Relaxed structures: P-3m1 CaI2(0001) on P63/mmc Na3As(0001)

4 cells of CaI2(0001) on 3 of Na3As(0001), with [2-1-10] along [1-100]; the film is strained by −3.0% and −3.0% in the plane and +2.6% along its normal. The learned potential PET-MAD placed the film on the substrate, for up to three pairs of terminations. DFT then relaxed up to 6 Å on each side of the interface, with the rest of the substrate held and the rest of the film rigid, and the same atoms of each slab alone.

The interface (15 As, 12 Ca, 24 I and 45 Na atoms), relaxed in r2SCAN+rVV10:
96
Lattice="0 8.6788 0 -7.5161 -4.3394 0 0 0 56" pbc="T T F"
Na -7.514 -1.445 7.284
Na -2.503 -1.445 7.284
Na -5.009 2.894 7.284
As -2.505 1.444 8.713
As -5.01 5.784 8.713
As 0 5.784 8.713
Na -5.009 -0.002 8.793
Na -7.515 4.338 8.793
Na -2.504 4.338 8.793
Na -5.016 2.888 10.28
Na -0.006 2.888 10.28
Na -2.511 7.228 10.28
Na -5.023 -2.895 11.698
Na -2.518 1.445 11.698
Na -0.012 5.784 11.698
As -2.505 -1.446 13.217
Na -5.011 0 13.217
Na 0 0 13.217
As -5.011 2.893 13.217
As 0 2.893 13.217
Na -2.505 4.339 13.217
Na -5.011 -2.893 14.727
Na -2.505 1.447 14.727
Na 0 5.786 14.727
Na -2.505 -1.446 16.172
Na -5.011 2.893 16.172
Na 0 2.893 16.172
As -5.011 -2.893 17.681
Na -5.011 0 17.681
Na 0 0 17.681
As -2.505 1.447 17.681
Na -2.505 4.339 17.681
As 0 5.786 17.681
Na -2.505 -1.446 19.191
Na -5.011 2.893 19.191
Na 0 2.893 19.191
Na -5.011 -2.893 20.636
Na -2.505 1.447 20.636
Na 0 5.786 20.636
As -2.505 -1.446 22.146
Na -5.011 0 22.146
Na 0 0 22.146
As -5.011 2.893 22.146
As 0 2.893 22.146
Na -2.505 4.339 22.146
Na -2.57 1.423 23.649
Na -5.01 -2.818 23.651
Na -7.467 1.414 23.65
Na -0.191 2.782 25.131
Na -5.025 3.12 25.127
Na -2.317 7.142 25.131
Na -5.019 0.013 25.906
As -5.021 -2.833 26.626
As -7.477 1.436 26.622
As -2.559 1.435 26.622
Na -0.013 0.014 26.939
Na -2.51 4.354 26.916
Na -7.058 -1.154 28.062
Na -2.991 -1.163 28.063
Na -5.014 2.39 28.056
I -5.012 0.061 30.848
I -1.263 2.229 30.854
I -5.013 4.413 30.852
I -1.243 6.571 30.853
Ca -6.281 -2.112 32.712
Ca -2.493 0.055 32.711
Ca -6.261 2.253 32.712
Ca -2.508 4.407 32.699
I -3.771 -2.103 34.526
I -7.514 0.077 34.525
I -0.002 0.066 34.547
I -3.751 2.229 34.526
I -5.016 0.065 38.003
I -1.258 2.235 38.003
I -5.016 4.405 38.003
I -1.258 6.574 38.003
Ca -6.268 -2.103 39.842
Ca -2.51 0.067 39.842
Ca -6.268 2.236 39.842
Ca -2.51 4.406 39.842
I -3.764 -2.102 41.681
I -0.006 0.068 41.681
I -3.764 2.238 41.681
I -0.006 4.407 41.681
I -5.019 0.064 45.16
I -1.261 2.234 45.16
I -5.019 4.404 45.16
I -1.261 6.574 45.16
Ca -6.272 -2.106 46.994
Ca -2.514 0.064 46.994
Ca -6.272 2.233 46.994
Ca -2.514 4.403 46.994
I -3.767 -2.104 48.821
I -0.009 0.066 48.821
I -3.767 2.235 48.821
I -0.009 4.405 48.821

The strained slab of P-3m1 CaI2(0001) alone (12 Ca and 24 I atoms), relaxed in r2SCAN+rVV10:
36
Lattice="0 8.6788 0 -7.5161 -4.3394 0 0 0 32" pbc="T T F"
I -5.015 0.081 7.025
I -1.258 2.249 7.024
I -5.017 4.421 7.023
I -1.257 6.59 7.024
Ca -6.268 -2.088 8.853
Ca -2.51 0.08 8.854
Ca -6.267 2.251 8.853
Ca -2.51 4.42 8.851
I -3.763 -2.087 10.686
I -0.005 0.083 10.687
I -3.763 2.253 10.687
I -0.005 4.423 10.686
I -5.017 0.082 14.158
I -1.259 2.252 14.158
I -5.017 4.422 14.158
I -1.259 6.592 14.158
Ca -6.269 -2.086 15.997
Ca -2.511 0.084 15.997
Ca -6.269 2.253 15.997
Ca -2.511 4.423 15.997
I -3.765 -2.085 17.836
I -0.007 0.085 17.836
I -3.765 2.255 17.836
I -0.007 4.424 17.836
I -5.02 0.082 21.316
I -1.262 2.251 21.316
I -5.02 4.421 21.316
I -1.262 6.591 21.316
Ca -6.273 -2.089 23.149
Ca -2.515 0.081 23.149
Ca -6.273 2.251 23.149
Ca -2.515 4.42 23.149
I -3.768 -2.087 24.977
I -0.01 0.083 24.977
I -3.768 2.252 24.977
I -0.01 4.422 24.977
